Relaxed point defects in AgMg6GaS8 (Cm)

Each is one defect in a periodic cell, named by the atoms that it adds and removes. Nearby atoms may have rearranged, and its site needn't be the most stable one. Unless it was free, the lattice is the bulk crystal's, which may come from another functional.

S in place of one Mg atom (Ag3Ga3Mg17S25, charge -1, atomic moments summing to 0.6 μB), loosely relaxed in r2SCAN:
48
Lattice="-6.8991 4.0001 6.4993 0.0247 -8.0002 6.5015 6.9485 4.0001 6.5037" pbc="T T T"
S 0.206 -0.012 2.541
Mg -1.138 -1.994 3.299
S 2.408 0.018 5.508
S -1.129 2.055 5.559
S -1.13 -2.05 5.697
Mg 0.062 -4.024 6.349
Mg -3.347 2.066 6.44
Ag 0.04 0.037 6.496
Mg 3.498 1.969 6.477
Ag -6.855 3.966 6.516
S -0.305 4.006 8.627
S 0.126 -4.01 8.834
S -3.401 -2.149 8.929
S 3.487 -1.946 8.873
S 3.491 1.861 8.919
S 0.237 0.006 9.019
S -3.36 2.171 8.97
Mg -4.579 0.014 9.421
Mg -1.081 -5.978 9.654
Ga -4.474 -4.057 9.739
Mg 2.376 -4.009 9.693
Mg -1.019 -2.028 9.668
Ga 2.443 0.013 9.698
Ga -4.512 4.036 9.741
Mg -0.999 6.037 9.811
Mg -0.938 1.987 9.87
S 1.13 4.006 10.152
S -4.479 -4.005 12.017
S -4.535 -0.005 12.001
S 2.444 -0.031 11.975
S 2.438 -4.002 12.125
S -1.106 -2.011 12.069
S 5.808 -1.986 12.165
S -1.12 2.031 12.243
S -1.147 5.939 12.186
Mg 0.089 -3.982 12.635
Mg -3.38 -1.989 12.816
Mg -3.424 1.991 12.841
S 2.424 4.014 12.769
Mg 3.55 -1.969 12.942
Mg 3.549 1.926 12.918
Ag 0.123 -0.025 13.035
Mg 0.031 4.006 13.014
S -3.394 -2.065 15.371
S 3.53 -1.868 15.386
S 0.002 4.015 15.474
S 0.264 0.005 15.556
Mg -1.034 2.001 16.272

S in place of one Ga atom (Ag3Ga2Mg18S25, charge +1), loosely relaxed in r2SCAN:
48
Lattice="-6.8991 4.0001 6.4993 0.0247 -8.0002 6.5015 6.9485 4.0001 6.5037" pbc="T T T"
Ag 0.018 -0.013 0.069
S 0.252 0 2.612
S 2.21 0.002 3.335
S 2.214 -0.004 5.394
S -1.191 -2.069 5.639
S -1.146 2.062 5.646
Mg -0.008 -4.018 6.433
Mg -3.423 1.959 6.393
Mg 3.5 2.068 6.361
Ag -0.068 -0.011 6.5
S -3.342 1.776 8.847
S 0.083 -3.969 8.874
S -3.428 -2.167 8.907
S 3.51 -1.824 8.87
S 3.459 1.924 8.867
S 0.04 4.012 8.898
S 0.227 -0.011 8.99
Mg 2.346 -3.868 9.722
Mg -1.048 -2.004 9.749
Mg -4.584 -0.119 9.714
Ga 2.38 0.018 9.723
Mg -1.043 1.996 9.722
Mg 2.301 3.997 9.72
Mg -1.109 -5.84 9.78
Ga -4.542 -4.012 9.783
Mg 5.801 1.849 9.767
S 2.39 -0.003 11.983
S -4.487 -4.012 12.056
S -1.125 -2.028 12.134
S -4.599 -0.024 12.144
S -1.161 2.066 12.121
S 2.35 3.968 12.145
S 2.333 -3.969 12.164
S 5.776 -1.998 12.212
S -1.127 5.952 12.207
Mg -3.373 -1.991 12.922
Mg 3.491 -1.964 12.919
Mg -3.387 1.919 12.873
Mg 3.486 1.964 12.906
Mg 0.036 3.97 12.941
Mg 0.011 -3.964 12.958
Ag 0.025 0.026 13.025
S 3.492 -1.921 15.435
S -3.28 -1.753 15.382
S 0.091 3.963 15.393
S 0.257 0.014 15.551
Mg -0.994 -1.98 16.282
Mg -1.018 1.996 16.293

Ag in place of one S atom (Ag4Ga3Mg18S23, charge +1), loosely relaxed in r2SCAN:
48
Lattice="-6.8991 4.0001 6.4993 0.0247 -8.0002 6.5015 6.9485 4.0001 6.5037" pbc="T T T"
Ag 0.058 0.022 0.105
S 0.192 -0.01 2.611
Mg -1.047 -2.029 3.258
Ga 2.345 0.004 3.46
S -1.114 -2.104 5.645
S -1.112 2.09 5.625
Mg -0.014 -4.078 6.435
Mg -3.389 2.019 6.371
Mg 3.501 2.258 6.519
Ag -0.28 0.001 6.577
S -3.443 2.058 8.846
S 0.07 -3.999 8.869
S -3.442 -2.111 8.881
S 3.481 -1.907 8.935
S 3.475 1.936 8.942
S 0.039 4.021 8.902
S 0.221 -0.016 9.011
Mg -4.569 0.003 9.643
Mg -1.045 -5.972 9.729
Ga -4.547 -3.995 9.72
Mg 2.324 -4.023 9.715
Mg -1.056 -2.041 9.735
Ga 2.379 0.01 9.728
Mg -1.08 1.992 9.66
Mg 2.305 4.039 9.736
Ag -2.807 3.999 11.676
S -4.54 -4.045 11.979
S 2.398 0.038 11.985
S -1.185 -2.006 12.123
S -4.614 -0.073 12.093
S -1.154 2.07 12.121
S -1.165 5.939 12.149
S 2.298 -3.92 12.155
S 5.757 -2.022 12.178
S 2.4 3.993 12.159
Mg -0.023 -3.927 12.95
Mg -3.443 -2.068 12.88
Mg 3.494 -1.928 12.898
Mg 3.561 1.978 12.878
Ag 0.081 -0.054 13.021
Mg -3.372 1.711 13.015
Mg 0.105 4 12.954
S -3.429 -2.038 15.358
S 3.495 -1.902 15.405
S 0.08 3.989 15.377
S 0.219 0.031 15.522
Mg -1.069 -1.965 16.184
Mg -1.014 2.029 16.291

Ag in place of one S atom (Ag4Ga3Mg18S23, charge +3), loosely relaxed in r2SCAN:
48
Lattice="-6.8991 4.0001 6.4993 0.0247 -8.0002 6.5015 6.9485 4.0001 6.5037" pbc="T T T"
S 0.139 -0.054 2.175
Ag 0.425 0.03 4.598
S -1.006 2.045 5.488
S -0.978 -1.94 5.656
Mg -3.317 2.005 6.257
Mg 0.132 -3.931 6.484
Mg -3.297 -2.013 6.453
Mg 3.776 2.355 6.631
Ag -0.527 0.181 7.085
S -3.367 2.085 8.825
S 0.139 -3.919 8.909
S 0.141 3.947 8.879
S -3.373 -2.121 8.968
S 3.508 1.903 8.992
Ga -4.543 3.979 9.026
S 3.545 -1.924 9.078
S 0.207 -0.014 9.313
Mg -1.079 -5.881 9.498
Ga -4.543 -3.996 9.748
Mg -4.512 -0.019 9.709
Mg 5.87 1.849 9.734
Mg -0.99 5.92 9.651
Mg 2.349 -4.006 9.803
Ga 2.428 -0.003 9.832
Mg -1.004 2.081 9.835
Mg 2.352 4.002 9.81
Mg -1.035 -2.062 9.924
S -4.537 -4.04 12.032
S -4.487 0.025 12.148
S 2.451 0.076 12.076
S -1.185 5.694 12.055
S 2.419 -3.986 12.208
S -1.102 2.12 12.194
S 2.476 3.976 12.227
S -1.088 -2.051 12.302
S 5.81 -1.851 12.32
Mg -3.391 -2.047 12.805
Mg 3.496 -1.916 12.936
Mg 0.105 -3.999 12.965
Mg 0.171 3.95 13.024
Ag 0.068 0.069 13.056
Mg -3.078 1.588 13.226
S -3.423 -2.082 15.369
S 3.471 -1.913 15.441
S 0.165 3.954 15.453
S 0.218 0.015 15.59
Mg -0.952 2.027 16.418
Ag -0.191 -0.115 18.975

Ag in place of one S atom (Ag4Ga3Mg18S23, charge -1), loosely relaxed in r2SCAN:
48
Lattice="-6.8991 4.0001 6.4993 0.0247 -8.0002 6.5015 6.9485 4.0001 6.5037" pbc="T T T"
S 0.146 -0.039 2.403
Mg -0.998 1.968 3.212
Mg -0.993 -1.961 3.368
Ag 3.701 -0.038 5.24
S -0.926 1.854 5.611
S -0.976 -1.865 5.782
Mg -3.254 1.88 6.239
Ag 1.1 0 6.288
Mg -0.018 -3.985 6.417
Mg -3.325 -1.927 6.359
Mg 3.177 -2.074 6.699
Mg 3.198 1.98 6.719
S -3.325 1.76 8.637
S 0.083 -3.994 8.877
S -3.444 -2.139 8.882
S -0.032 4.017 8.901
S 0.246 0.055 9.01
S 3.441 -1.876 9.147
S 3.501 1.966 9.16
Mg -4.606 -0.029 9.584
Ga -4.44 4.002 9.627
Ga -4.532 -4.013 9.745
Mg -1.022 -1.98 9.658
Mg -1.154 1.983 9.733
Mg 2.234 4.035 9.74
Mg 2.315 -3.991 9.835
Ga 2.335 0.049 9.879
S -4.439 -4.067 12.003
S -4.645 -0.007 12.027
S -1.118 -2.06 12.051
S 2.401 0.075 12.147
S -1.409 5.898 12.136
S 5.768 -1.956 12.207
S -1.389 2.065 12.172
S 2.246 3.984 12.151
S 2.304 -3.972 12.282
Mg -3.395 -1.947 12.77
Mg -0.063 -4.039 12.921
Mg 3.496 -1.958 12.936
Mg -0.104 4.001 12.939
Ag 0.05 7.89 12.876
Ag -0.045 0.007 13.03
S -3.336 -1.679 15.163
S 0.01 4.001 15.391
S 3.506 -1.928 15.456
S 0.227 0.01 15.57
Mg -1.161 -1.976 16.212
Mg -1.034 2.016 16.317

Ag in place of one S atom (Ag4Ga3Mg18S23, charge -3), relaxed in r2SCAN:
48
Lattice="-6.8991 4.0001 6.4993 0.0247 -8.0002 6.5015 6.9485 4.0001 6.5037" pbc="T T T"
S -0.46 0.019 2.465
S 2.437 0.057 5.534
S -1.093 -2.109 5.659
S -1.152 2.072 5.663
Mg 0.071 -4.071 6.422
Mg -3.347 -1.966 6.428
Mg 3.617 1.953 6.443
Mg -3.424 2.14 6.434
Mg 3.501 -1.884 6.454
Ag 0.06 0.006 6.462
Ag 1.684 -6.633 8.61
S 0.285 3.96 8.812
S 0.116 -3.993 8.887
S -3.336 -1.954 8.868
S -3.417 1.983 8.895
S 3.312 -1.722 8.95
S 3.467 1.887 8.969
S 0.108 0.086 9.057
Mg 2.619 -4.162 9.521
Mg -1.048 -2.008 9.744
Mg -1.099 2.141 9.741
Mg 2.531 4.086 9.685
Mg -1.249 -5.878 9.754
Mg -4.524 -0.018 9.752
Ga 2.245 0.091 9.81
Mg 5.862 1.867 9.758
Ga -3.345 4.301 9.907
Mg -1.081 5.658 9.906
S -4.34 -3.838 12.026
S 5.808 -1.952 12.018
S 2.502 -4.053 12.053
S -1.055 -2.087 12.141
S 2.367 0.058 12.102
S 2.451 4.05 12.135
S -4.478 0.049 12.204
S -1.103 2.096 12.175
S -0.954 5.984 12.28
Mg 0.162 -4.025 12.841
Mg 3.565 -1.986 12.864
Ag -6.637 -3.896 13.003
Mg 0.141 3.982 12.981
Mg -3.263 -1.887 13.231
Ag -0.013 0.011 13.195
S -1.849 -0.43 15.192
S 3.414 -1.797 15.331
S 0.108 3.838 15.427
Ga 1.928 0.218 16.129
Mg -1.147 1.766 16.115

Ag in place of one S atom (Ag4Ga3Mg18S23, charge +2, atomic moments summing to 0.6 μB), loosely relaxed in r2SCAN:
48
Lattice="-6.8991 4.0001 6.4993 0.0247 -8.0002 6.5015 6.9485 4.0001 6.5037" pbc="T T T"
S 0.176 -0.034 2.285
Mg -1.046 -2.041 3.189
Ag 0.776 -0.006 4.844
S -1.026 1.996 5.499
S -0.991 -1.908 5.631
Mg -3.341 2.031 6.29
Mg 0.075 -3.936 6.438
Mg -3.305 -1.993 6.413
Mg 3.627 2.195 6.526
Mg 0.045 3.968 6.451
Ag -0.591 0.204 7.137
S -3.326 2.076 8.824
S 0.122 -3.97 8.877
S -3.375 -2.105 8.926
S 3.492 1.888 8.946
S 0.131 3.954 8.883
S 3.52 -1.907 9.012
S 0.198 -0.038 9.34
Mg -1.038 -5.979 9.525
Ga -4.416 3.998 9.531
Ga -4.537 -3.984 9.721
Mg 2.36 -4.026 9.749
Mg -4.506 0.014 9.68
Ga 2.433 -0.004 9.824
Mg -1.014 2.067 9.842
Mg 2.36 4.008 9.77
Mg -1.047 -2.11 9.888
S -4.53 -4.031 11.987
S -4.521 0.007 12.129
S 2.465 0.061 12.071
S -1.191 5.773 12.074
S 2.389 -3.996 12.174
S 5.798 -1.87 12.232
S -1.133 2.105 12.215
S 2.446 3.994 12.196
S -1.115 -2.088 12.264
Mg -3.411 -2.055 12.846
Mg 3.511 -1.951 12.918
Ag 0.061 0.017 13.004
Mg 0.13 3.978 12.996
Mg -3.232 1.734 13.109
S -3.365 -2.05 15.356
S 3.489 -1.907 15.418
S 0.154 3.996 15.429
S 0.233 0.017 15.543
Mg -0.968 -2.048 16.163
Mg -0.952 2.035 16.332
Ag -0.105 -0.084 19.179

Ag in place of one S atom (Ag4Ga3Mg18S23, charge -2, atomic moments summing to 0.5 μB), relaxed in r2SCAN:
48
Lattice="-6.8991 4.0001 6.4993 0.0247 -8.0002 6.5015 6.9485 4.0001 6.5037" pbc="T T T"
S -0.373 -0.018 2.497
S 2.439 0.045 5.561
S -1.091 -2.126 5.689
S -1.157 2.068 5.669
Mg 0.075 -4.11 6.363
Mg -3.349 -1.949 6.448
Ag 0.046 0.001 6.44
Mg 3.511 -1.904 6.467
Mg 3.601 1.963 6.478
Mg -3.415 2.162 6.464
Ag 1.634 -6.518 8.518
S 0.217 -4.119 8.846
S 0.185 3.96 8.849
S -3.31 -1.982 8.893
S -3.386 2.012 8.946
S 3.366 -1.676 8.953
S 0.161 0.036 9.03
S 3.453 1.939 8.995
Mg 2.656 -4.006 9.607
Mg -0.98 -2.075 9.664
Mg -4.506 -0.028 9.743
Mg 2.451 4.117 9.722
Mg -1.258 -5.945 9.767
Ga 2.281 0.114 9.832
Mg 5.857 1.852 9.787
Mg -1.052 2.033 9.757
Ga -3.595 4.264 9.889
Mg -1.189 5.676 9.872
S 5.792 -1.984 11.999
S 2.5 -4.045 12.092
S -4.343 -3.785 12.132
S -0.958 -2.112 12.058
S 2.388 0.073 12.116
S -4.466 0.043 12.193
S -1.105 2.121 12.177
S 2.45 4.08 12.172
S -1.004 5.974 12.23
Mg 0.165 -4.053 12.871
Mg 3.564 -1.968 12.897
Ag -6.703 -3.92 13.001
Mg 0.138 4.009 12.987
Mg -3.126 -1.827 13.093
Ag -0.024 0.018 13.071
S -1.942 -0.451 15.108
S 3.4 -1.786 15.371
S 0.125 3.844 15.43
Mg -1.097 1.743 16.086
Ga 1.924 0.248 16.201

Ag in place of one Mg atom (Ag4Ga3Mg17S24, charge -1), relaxed in r2SCAN:
48
Lattice="-6.8991 4.0001 6.4993 0.0247 -8.0002 6.5015 6.9485 4.0001 6.5037" pbc="T T T"
S 0.16 0.001 2.539
Mg -1.12 -2.023 3.265
S 2.369 -0.005 5.503
S -1.163 2.057 5.628
S -1.167 -2.059 5.663
Mg -0.005 -4.013 6.408
Mg -3.421 2.012 6.394
Mg 3.485 1.975 6.405
Ag 0.001 0.008 6.519
Ag 6.941 3.984 6.515
S 0.006 4.006 8.845
S 0.076 -3.997 8.865
S -3.445 -2.078 8.929
S 3.469 -1.936 8.899
S 3.503 1.815 8.878
S -3.447 2.113 8.928
S 0.186 -0.003 9.041
Mg -1.083 -5.962 9.737
Ga -4.538 -4.002 9.738
Mg 2.33 -4.009 9.723
Mg -1.05 -2.029 9.748
Mg -4.596 0.014 9.687
Ga 2.381 0.003 9.722
Ga -4.556 4.006 9.738
Mg -1.03 5.953 9.75
Mg -1.021 2.06 9.762
Ag 2.387 4.009 9.796
S -4.517 -4.003 12.011
S 2.408 -0.012 11.993
S 2.359 -4.005 12.149
S -1.137 -2.048 12.138
S 5.778 -1.963 12.149
S -4.563 -0.005 12.144
S -1.155 5.942 12.146
S -1.141 2.053 12.161
S 2.366 3.997 12.346
Mg 0.02 -4.002 12.94
Mg -3.398 -2.026 12.874
Mg 3.51 -1.983 12.905
Mg -3.405 2.017 12.878
Mg 3.51 1.974 12.903
Mg 0.029 4.007 12.944
Ag 0.051 0 13.018
S -3.437 -2.091 15.398
S 3.533 -1.809 15.378
S 0.071 4.007 15.413
S 0.217 0.008 15.544
Mg -1.036 2.022 16.256

Ag in place of one Ga atom (Ag4Ga2Mg18S24, charge -2), relaxed in r2SCAN:
48
Lattice="-6.8991 4.0001 6.4993 0.0247 -8.0002 6.5015 6.9485 4.0001 6.5037" pbc="T T T"
S -0.091 -0.011 2.481
Mg -1.095 -1.991 3.283
S -1.173 2.07 5.608
S -1.185 -2.061 5.693
S 2.357 -0.007 5.735
Mg 0.024 -3.993 6.426
Mg 3.497 1.922 6.406
Mg -3.404 1.986 6.425
Ag -0.011 0.03 6.539
Ag 6.912 4.001 6.509
S -3.305 1.846 8.829
S 0.075 -3.994 8.882
S -3.458 -2.127 8.908
S 0.069 3.995 8.884
S 3.473 -1.893 8.957
S 3.457 1.903 8.954
S 0.186 -0.001 9.087
Mg -1.063 -6.005 9.719
Mg 2.361 -4.012 9.737
Mg -1.056 -2.027 9.734
Mg -4.571 0.011 9.696
Ga 2.366 0.002 9.738
Ag -4.516 3.995 9.701
Mg 2.336 4.002 9.707
Ga -4.556 -3.999 9.775
Mg -1.087 2.013 9.774
S -4.504 -4.003 12.031
S 2.407 -0.008 12.02
S -1.12 -2.077 12.121
S 5.788 -1.917 12.124
S -4.559 0.002 12.135
S 2.341 3.988 12.14
S -1.141 5.94 12.114
S 2.378 -4.003 12.198
S -1.136 2.039 12.188
Mg 0.029 -4.025 12.927
Mg -3.378 -1.988 12.921
Mg 3.536 -1.981 12.886
Mg 3.502 1.98 12.894
Mg -3.429 2.051 12.91
Mg 0.005 4.014 12.927
Ag 0.038 -0.028 13.02
S -3.29 -1.842 15.324
S 3.465 -1.885 15.404
S 0.082 4.01 15.386
S 0.234 0.014 15.544
Mg -1.059 -2.008 16.221
Mg -1.032 2.034 16.238

Ag in place of one Ga atom (Ag4Ga2Mg18S24, charge -1, atomic moments summing to 0.7 μB), relaxed in r2SCAN:
48
Lattice="-6.8991 4.0001 6.4993 0.0247 -8.0002 6.5015 6.9485 4.0001 6.5037" pbc="T T T"
S -0.159 -0.013 2.457
S 2.282 -0.007 5.6
S -1.135 2.052 5.606
S -1.163 -2.041 5.663
Mg 0.026 -3.979 6.428
Mg 3.472 1.928 6.362
Mg -3.377 1.973 6.42
Ag -6.87 3.986 6.489
Ag -0.008 0.028 6.611
S -3.321 1.882 8.847
S 0.081 -3.986 8.883
S -3.45 -2.127 8.909
S 3.479 -1.877 8.927
S 3.431 1.884 8.908
S 0.068 4.002 8.89
S 0.193 -0.011 9.088
Ag -4.643 4.001 9.599
Mg -1.104 -5.953 9.714
Mg 2.366 -3.993 9.725
Mg -4.557 0.001 9.71
Mg 2.332 3.992 9.711
Ga -4.555 -3.992 9.773
Mg -1.062 -2.036 9.754
Ga 2.373 -0.007 9.753
Mg -1.076 2.022 9.76
Mg 5.806 1.952 9.759
Mg -1.058 5.993 9.757
S -4.464 -4.001 12.036
S 2.414 -0.006 12.024
S -1.108 -2.059 12.139
S 2.363 3.984 12.145
S 2.381 -3.996 12.183
S 5.802 -1.935 12.171
S -4.554 -0.002 12.152
S -1.142 2.051 12.169
S -1.125 5.93 12.177
Mg 0.037 -4.011 12.931
Mg -3.355 -1.976 12.948
Mg 3.531 -1.982 12.902
Mg 3.524 1.977 12.897
Mg -3.433 2.054 12.874
Ag 0.041 -0.002 13.03
Mg 0.039 3.981 12.951
S -3.289 -1.873 15.375
S 3.451 -1.885 15.412
S 0.095 3.992 15.405
S 0.231 0.018 15.564
Mg -1.032 2.029 16.268

Mg in place of one S atom (Ag3Ga3Mg19S23, charge +2), relaxed in r2SCAN:
48
Lattice="-6.8991 4.0001 6.4993 0.0247 -8.0002 6.5015 6.9485 4.0001 6.5037" pbc="T T T"
Ag -0.042 0.016 0.14
S 0.236 -0.003 2.717
Mg 0.338 0.004 5.259
S -1.055 -1.988 5.629
S -1.051 2.003 5.613
Mg 0.108 -4.005 6.444
Mg 3.706 2.13 6.439
Mg -3.443 2.192 6.354
Ag -1.824 0.033 7.248
S -3.359 -2.096 8.832
S 0.293 -0.032 8.788
S 0.176 -3.988 8.873
S 3.59 -1.931 8.875
S 3.515 1.887 8.887
S -3.311 2.074 8.878
S 0.176 4.024 8.856
Mg -1.053 -5.919 9.61
Ga 2.435 -0.058 9.642
Mg 5.899 1.921 9.645
Mg 2.45 -4.055 9.682
Ga -4.53 -3.962 9.717
Mg -0.954 -2.026 9.731
Mg -4.481 0.01 9.678
Mg -0.907 2.018 9.66
Mg 2.409 4.023 9.732
Mg -0.956 5.99 9.738
Ga -4.258 4 10.164
S 2.38 -0.078 11.896
S -4.55 -3.905 11.984
S -1.005 2.104 12.047
S 2.427 -4.054 12.125
S -1.095 -2.067 12.112
S -4.484 0.03 12.132
S 5.82 -1.917 12.22
S 2.541 4.012 12.193
S -1.005 5.917 12.162
Mg 3.498 1.833 12.807
Mg 0.117 -3.959 12.925
Mg -3.334 -2.012 12.924
Mg 3.533 -1.996 12.877
Mg -3.141 1.824 12.931
Ag 0.023 0.006 12.995
Mg 0.177 3.981 12.957
S -3.307 -2.131 15.442
S 3.512 -1.871 15.4
S 0.182 3.971 15.4
S 0.263 0.028 15.495
Mg -0.931 2.017 16.322

Mg in place of one S atom (Ag3Ga3Mg19S23, charge +4), relaxed in r2SCAN:
48
Lattice="-6.8991 4.0001 6.4993 0.0247 -8.0002 6.5015 6.9485 4.0001 6.5037" pbc="T T T"
S -0.128 -0.021 2.444
Ga 1.742 -0.593 3.352
S 2.456 0.018 5.356
S -1.161 -2.002 5.596
S -1.147 2.143 5.783
Mg -3.453 2.072 6.311
Mg -0.082 -3.989 6.385
Ag -0.024 0.039 6.431
Mg 3.275 2.153 6.413
S 0.09 -4.075 8.841
S -3.401 -1.992 8.853
S 3.581 -1.839 8.881
S 0.326 -0.206 8.904
S 3.345 1.949 8.851
S -3.469 2.277 8.884
S -0.114 4.184 9.083
Mg -4.581 0.059 9.63
Mg -0.684 1.805 9.608
Mg -1.051 -2.105 9.684
Ga 2.438 0.009 9.722
Mg 5.656 1.906 9.732
Mg 2.322 4.028 9.685
Mg -1.11 -5.898 9.885
Mg 2.086 -3.443 9.913
Mg -2.143 4.029 10.745
S -4.758 -4.146 11.771
S 2.397 0.084 11.966
S -1.212 2.11 11.964
S -1.289 -2.005 12.076
S 5.736 -1.948 12.11
S -4.667 0.06 12.061
S 2.293 4.087 12.118
Mg -3.612 -2.053 12.16
S -1.329 5.846 12.184
S 2.21 -3.843 12.253
Ag 0.012 -0.025 12.785
Mg 3.526 2.08 12.804
Mg 3.508 -1.88 12.898
Mg -3.436 1.917 12.931
Ag 6.829 -3.958 12.964
Mg 0.048 3.934 13.02
Mg -0.119 -3.823 13.06
S 0.285 0.152 15.286
S 3.493 -1.87 15.387
S 0.092 4.077 15.393
Ga 2.444 0.103 15.974
Mg -0.95 2.062 16.251
Mg 0.126 -1.606 16.879

Mg in place of one S atom (Ag3Ga3Mg19S23, charge -2), loosely relaxed in r2SCAN:
48
Lattice="-6.8991 4.0001 6.4993 0.0247 -8.0002 6.5015 6.9485 4.0001 6.5037" pbc="T T T"
S 0.214 0.01 2.717
Mg -1.086 -1.994 3.237
Mg -1.215 1.919 3.268
S -1.22 -2.001 5.636
S -1.283 2.143 5.645
S 2.319 -0.004 5.705
Mg -0.025 -3.934 6.326
Ag -0.097 0.113 6.484
Mg 3.445 1.985 6.459
Mg -3.494 2.172 6.583
Ag 6.808 3.97 6.638
Mg 1.64 -6.344 8.185
S 0.154 -4.188 8.794
S -0.012 4.007 8.829
S -3.431 -2.136 8.85
S 3.466 -1.787 8.913
S 0.205 -0.059 9.009
S -3.339 1.774 8.989
S 3.435 1.943 8.967
Mg 2.637 -4.017 9.542
Mg -1.098 -2.119 9.586
Mg -4.561 -0.166 9.703
Mg -1.02 1.947 9.693
Mg 2.269 4.052 9.7
Mg -1.48 5.88 9.69
Ga 2.347 0.043 9.76
Ga -3.67 4.029 10.012
S 2.374 -4.039 12.014
S -0.992 -2.032 11.974
S 2.44 0.022 12.019
S 5.853 -1.936 12.074
S -4.569 0.086 12.135
S -1.146 2.131 12.093
S -1.202 5.975 12.134
S 2.335 4.131 12.153
S -4.375 -3.598 12.831
Mg 3.566 -2.045 12.798
Mg 0.056 -3.985 12.863
Mg -3.399 2.071 12.918
Mg 3.468 2.071 12.929
Mg 0.012 4.057 12.919
Ag 0.038 0.071 12.966
Mg -3.021 -1.562 13.11
S 3.629 -2.242 15.191
S -0.289 -0.136 15.422
S 0.076 4.002 15.38
Mg -1.067 1.986 16.171
Ga 2.15 -0.257 16.524

Mg in place of one S atom (Ag3Ga3Mg19S23, charge +1, atomic moments summing to 0.4 μB), loosely relaxed in r2SCAN:
48
Lattice="-6.8991 4.0001 6.4993 0.0247 -8.0002 6.5015 6.9485 4.0001 6.5037" pbc="T T T"
Ag -0.017 -0.025 0.121
S 0.313 -0.016 2.723
Mg -1.042 -2.027 3.16
Mg 0.514 0.065 5.292
S -1.017 2.016 5.523
S -1.042 -1.892 5.664
Mg -3.404 2.067 6.227
Mg 0.089 -3.958 6.415
Mg 3.469 1.901 6.393
Ag -1.611 0.093 7.309
S -3.141 1.776 8.687
S 0.162 -3.97 8.848
S -3.375 -2.15 8.865
S 3.578 -1.906 8.887
S 3.526 1.886 8.906
S 0.101 4.003 8.864
S 0.318 -0.037 9.011
Mg -1.005 -5.954 9.558
Ga -4.526 -3.993 9.735
Mg 2.432 -4.019 9.698
Mg -4.484 -0.038 9.661
Ga 2.486 -0.044 9.721
Mg 2.361 3.988 9.668
Mg -0.975 -2.035 9.769
Mg -0.904 1.987 9.776
Mg -0.99 6.002 9.761
Ga -4.082 3.899 10.04
S -4.505 -3.935 12.007
S 2.464 -0.045 11.983
S -1.099 -2.05 12.141
S -4.503 0.102 12.11
S -1.126 2.101 12.15
S 2.4 3.99 12.101
S 2.41 -4.051 12.151
S 5.858 -1.921 12.205
S -1.154 5.938 12.185
Mg 3.509 1.944 12.847
Mg 0.086 -3.968 12.923
Mg 3.571 -2.023 12.89
Mg -3.35 -1.945 12.913
Mg -3.383 2.124 12.859
Mg 0.077 4.016 12.942
Ag 0.076 0.024 12.976
S -3.297 -2.035 15.397
S 3.523 -1.911 15.409
S 0.164 3.997 15.403
S 0.271 0.009 15.511
Mg -0.941 2.016 16.29

Mg in place of one S atom (Ag3Ga3Mg19S23, charge +3, atomic moments summing to 0.6 μB), relaxed in r2SCAN:
48
Lattice="-6.8991 4.0001 6.4993 0.0247 -8.0002 6.5015 6.9485 4.0001 6.5037" pbc="T T T"
S -0.132 0.01 2.447
Ga 1.478 -1.042 3.656
S 2.488 0.048 5.433
S -1.168 -2.016 5.574
S -1.112 2.147 5.752
Mg -0.045 -3.982 6.371
Ag 0.008 0.021 6.4
Mg -3.402 2.091 6.377
Mg 3.285 2.14 6.429
S 0.077 -4.054 8.832
S -3.416 -1.958 8.894
S 3.563 -1.837 8.911
S 0.304 -0.183 8.912
S 3.338 1.955 8.871
S -3.311 2.258 8.88
S -0.088 4.19 9.071
Mg -0.863 1.801 9.506
Mg -4.583 0.18 9.635
Mg -1.05 -2.089 9.69
Ga 2.409 0.027 9.733
Mg 5.671 1.947 9.675
Mg 2.324 4.034 9.704
Mg -1.083 -5.933 9.852
Mg 2.086 -3.478 9.912
Mg -2.25 4.017 10.677
S -4.739 -4.161 11.767
S -1.209 2.131 11.933
S 2.401 0.094 11.983
Mg -3.599 -2.058 12.111
S -1.269 -2.01 12.084
S 5.771 -1.946 12.104
S -4.624 0.067 12.09
S 2.327 4.109 12.137
S -1.34 5.851 12.125
S 2.24 -3.835 12.256
Ag -0.013 0.022 12.76
Mg 3.529 2.095 12.829
Mg 3.54 -1.871 12.89
Mg -3.422 1.98 12.946
Ag 6.858 -3.969 12.988
Mg 0.044 3.951 12.963
Mg -0.093 -3.83 13.064
S 0.293 0.173 15.274
S 0.078 4.062 15.344
S 3.496 -1.858 15.375
Ga 2.45 0.106 15.979
Mg -0.954 2.075 16.242
Mg 0.1 -1.611 16.826

Mg in place of one S atom (Ag3Ga3Mg19S23, charge -1, atomic moments summing to 0.4 μB), loosely relaxed in r2SCAN:
48
Lattice="-6.8991 4.0001 6.4993 0.0247 -8.0002 6.5015 6.9485 4.0001 6.5037" pbc="T T T"
S -0.166 -0.025 2.563
Mg -1.09 -2.099 3.33
Mg -1.178 2.018 3.298
S 2.414 -0.016 5.55
S -1.217 2.157 5.676
S -1.093 -2.03 5.76
Mg 0.116 -3.997 6.299
Ag 0.064 0.157 6.448
Mg 3.529 1.883 6.529
Mg -3.448 2.163 6.531
Mg -3.342 -1.953 6.556
Ag 6.422 3.998 6.577
Mg 1.58 -6.711 7.958
S 0.446 -4.3 8.766
S 0.212 4.007 8.881
S 3.305 -1.607 8.976
S 0.19 0.137 9.022
S -3.377 2.091 8.976
S -3.2 -1.975 9.094
S 3.476 1.982 9.058
Mg -0.691 -2.093 9.52
Mg 2.81 -3.955 9.698
Mg 5.655 -2.101 9.679
Mg -4.519 0.097 9.706
Mg -1.065 2.099 9.809
Mg 2.444 4.109 9.815
Ga 2.274 0.187 9.904
Ga -3.653 4.396 9.875
Mg -1.245 5.653 9.893
Mg -3.122 -2.045 11.708
S -0.777 -2.084 11.922
S 2.525 -4.062 12.144
S 5.768 -1.872 12.069
S -4.42 -0.02 12.165
S 2.366 0.097 12.207
S -1.071 2.014 12.224
S -4.609 -3.821 12.33
S 2.445 4.057 12.276
S -1.089 5.798 12.273
Mg 0.181 -4.035 12.914
Mg 3.529 -1.963 12.948
Mg -3.351 2.068 12.965
Mg 0.122 3.907 13.054
Ag -0.021 -0.042 13.344
S -1.815 -0.321 15.306
S 3.502 -1.842 15.43
S 0.114 3.864 15.501
Ga 1.865 0.036 16.004
